Relaxed surfaces of VAl3O7 (C2)

Miller indices refer to the conventional cell with roughly a = 8.8 Å, b = 3.7 Å, c = 6.2 Å, beta = 98.0°. A slab's termination, or an adsorbate's site, needn't be the most stable one. Unless it was free, the lattice is the bulk crystal's, which may come from another functional.

A (010) slab (18 Al, 42 O and 6 V atoms), relaxed in r2SCAN with the first 32 atoms held:
66
Lattice="6.4154 0 0 1.0241 8.9431 0 0 0 25.7189" pbc="T T F"
Al 3.208 0 11.037
O 5.055 0.762 11
O 2.728 1.774 11.04
Al 4.529 2.562 11.039
O 3.72 4.472 11.03
Al 2.911 6.381 11.039
O 4.712 7.169 11.04
O 2.385 8.181 11
O 6.208 3.291 11.089
O 1.231 5.652 11.089
V 0.512 4.472 12.029
O 3.208 0 12.89
O 0.719 1.18 12.949
Al 2.398 1.91 12.899
O 4.2 2.698 12.9
O 1.873 3.71 12.859
Al 3.72 4.472 12.897
O 5.567 5.233 12.859
O 3.24 6.245 12.9
Al 5.041 7.034 12.899
O 6.72 7.763 12.949
V 0 0 13.889
O 5.055 0.762 14.719
O 3.72 4.472 14.75
O 2.385 8.181 14.719
Al 3.208 0 14.757
O 2.728 1.774 14.76
Al 4.529 2.562 14.759
O 6.208 3.291 14.809
O 1.231 5.652 14.809
Al 2.911 6.381 14.759
O 4.712 7.169 14.76
O 2.493 7.904 6.824
O 6.05 3.192 7.118
O 3.158 1.56 7.182
O 1.263 5.48 7.22
Al 4.319 2.884 7.335
O 3.658 4.527 7.347
Al 3.015 6.308 7.315
O 4.768 7.158 7.422
Al 3.903 8.725 7.374
V 6.88 4.346 8.097
O 1.817 3.585 9.011
O 0.737 1.138 9.129
Al 2.464 1.814 9.117
O 5.66 5.147 9.079
Al 5.123 6.921 9.138
O 3.139 0.052 9.195
O 4.186 2.73 9.195
Al 3.566 4.453 9.208
O 3.216 6.21 9.228
O 6.742 7.751 9.246
V 0.014 0.007 10.125
V 0.54 4.453 15.773
Al 2.288 1.787 16.536
Al 3.723 4.417 16.525
O 3.26 0.157 16.605
O 4.176 2.625 16.627
O 3.359 6.176 16.648
Al 4.969 7.012 16.574
O 1.903 3.695 16.69
O 5.626 5.162 16.701
O 0.581 1.276 16.862
O 6.408 7.882 17.082
V 5.342 0.702 17.222
O 5.091 0.99 18.746

A (010) slab (18 Al, 42 O and 6 V atoms), relaxed in r2SCAN with the first 22 atoms held:
66
Lattice="6.4154 0 0 1.0241 8.9431 0 0 0 24.8884" pbc="T T F"
Al 3.208 0 11.037
O 5.055 0.762 11
O 2.728 1.774 11.04
Al 4.529 2.562 11.039
O 3.72 4.472 11.03
Al 2.911 6.381 11.039
O 4.712 7.169 11.04
O 2.385 8.181 11
O 6.208 3.291 11.089
O 1.231 5.652 11.089
V 0.512 4.472 12.029
O 3.208 0 12.89
O 0.719 1.18 12.949
Al 2.398 1.91 12.899
O 4.2 2.698 12.9
O 1.873 3.71 12.859
Al 3.72 4.472 12.897
O 5.567 5.233 12.859
O 3.24 6.245 12.9
Al 5.041 7.034 12.899
O 6.72 7.763 12.949
V 0 0 13.889
O 4.552 1.061 6.738
O 2.887 7.882 6.738
O 6.122 3.339 7.22
O 1.318 5.605 7.22
Al 3.208 0 7.3
O 2.64 1.794 7.34
Al 4.375 2.747 7.308
O 3.72 4.472 7.335
Al 3.065 6.197 7.308
O 4.799 7.149 7.34
V 0.512 4.472 8.151
O 1.82 3.703 9.095
O 5.62 5.24 9.095
O 3.208 0 9.172
O 0.708 1.172 9.203
Al 2.388 1.907 9.158
O 4.194 2.711 9.2
Al 3.72 4.472 9.191
O 3.245 6.233 9.2
Al 5.051 7.036 9.158
O 6.732 7.771 9.203
V 0 0 10.137
Al 3.208 0 14.736
O 2.736 1.761 14.75
O 4.704 7.182 14.75
Al 4.525 2.617 14.804
O 3.72 4.472 14.753
Al 2.915 6.326 14.804
O 5.145 0.782 14.979
O 6.222 3.294 14.989
O 1.218 5.65 14.989
O 2.294 8.161 14.979
V 0.512 4.472 15.959
V 0 0 16.295
O 3.208 0 16.572
Al 2.568 1.776 16.603
Al 3.72 4.472 16.576
Al 4.871 7.167 16.603
O 4.115 2.722 16.663
O 3.324 6.221 16.663
O 1.891 3.761 16.826
O 5.548 5.182 16.826
O 0.914 1.23 17.046
O 6.526 7.713 17.046

A (110) slab (12 Al, 28 O and 4 V atoms), relaxed in r2SCAN with the first 19 atoms held:
44
Lattice="4.8699 0 0 -0.6746 6.3798 0 0 0 28.6963" pbc="T T F"
O 4.257 5.663 11.621
Al 0.253 4.066 11.855
V 2.739 6.226 12.035
O 1.165 2.351 12.159
O 1.865 4.765 12.51
Al 2.745 3.001 12.837
O 3.653 1.239 13.095
O 4.322 3.65 13.521
Al 0.366 1.936 13.822
O 1.192 0.335 14.149
O 2.037 2.926 14.548
O 2.837 5.513 15.055
Al 3.702 3.916 15.289
V 1.318 6.076 15.47
O 4.615 2.201 15.593
O 0.445 4.615 15.944
Al 1.324 2.851 16.271
O 2.232 1.089 16.529
O 2.901 3.5 16.955
O 4.474 0.397 6.95
O 1.127 5.57 7.892
V -0.37 6.347 8.284
O 2.595 2.656 8.747
Al 1.983 4.36 8.797
O 3.647 4.888 8.929
O 0.299 1.462 9.365
Al 4.167 3.021 9.486
O 0.856 3.809 10.082
Al 1.797 2.034 10.375
O 2.621 0.442 10.637
O 3.475 3.058 11.118
Al 3.87 1.901 17.426
O 4.529 0.247 17.848
O 0.583 2.763 17.895
O 1.224 5.281 18.525
Al 1.962 3.653 18.762
O 3.072 2.138 19.118
V -0.233 5.854 19.109
O 3.589 4.523 19.657
O 0.886 0.505 20.419
Al 4.269 2.977 20.357
O 1.117 3.217 20.399
Al 2.083 1.756 20.695
O 3.448 2.164 21.628

A (201) slab (18 Al, 42 O and 6 V atoms), relaxed in r2SCAN:
66
Lattice="3.7196 0 0 0 16.4905 0 0 0 24.9975" pbc="T T F"
O 2.831 2.623 7.232
Al 0.987 2.259 7.365
O 2.813 8.702 7.63
O 0.934 0.538 7.66
O 1.054 6.751 8.147
O 2.875 15.068 8.342
V 1.892 8.158 8.789
O 0.976 3.274 8.866
Al 0.963 5.211 8.908
O 2.834 11.586 8.905
O 2.836 4.918 9.011
Al 2.825 13.373 8.988
V 0.041 16.366 8.97
O 0.973 13.231 9.064
Al 2.836 3.031 9.267
Al 0.976 11.26 9.34
O 1.01 9.506 9.429
O 2.889 1.212 9.543
O 2.768 7.422 10.293
O 0.908 15.721 10.382
O 0.952 5.486 10.748
Al 2.819 5.579 10.753
O 2.813 13.78 10.819
Al 0.962 13.765 10.856
O 2.779 3.533 11.087
O 0.923 11.822 11.15
O 1.018 1.603 11.907
O 2.86 9.855 11.856
Al 2.819 8.04 11.992
Al 0.96 16.285 12.157
O 0.961 7.83 12.42
V 1.961 2.855 12.499
O 2.823 6.1 12.499
V 0.054 11.1 12.499
O 2.823 16.101 12.499
O 0.961 14.371 12.578
Al 0.96 5.916 12.84
Al 2.819 14.161 13.006
O 1.018 4.107 13.091
O 2.86 12.346 13.142
O 0.923 10.379 13.848
O 2.779 2.178 13.911
Al 0.962 8.436 14.142
Al 2.819 0.132 14.245
O 0.952 0.224 14.25
O 2.813 8.421 14.179
O 0.908 6.48 14.615
O 2.768 14.779 14.705
O 2.889 4.498 15.454
O 1.01 12.695 15.568
Al 2.836 2.679 15.73
Al 0.976 10.941 15.658
O 0.973 8.97 15.933
O 2.836 0.793 15.987
V 0.041 5.835 16.027
Al 2.825 8.828 16.01
Al 0.963 0.499 16.09
O 0.976 2.437 16.132
O 2.834 10.615 16.092
V 1.892 14.043 16.208
O 2.875 7.133 16.655
O 1.054 15.45 16.851
O 0.934 5.172 17.337
O 2.813 13.499 17.368
Al 0.987 3.451 17.632
O 2.831 3.087 17.765
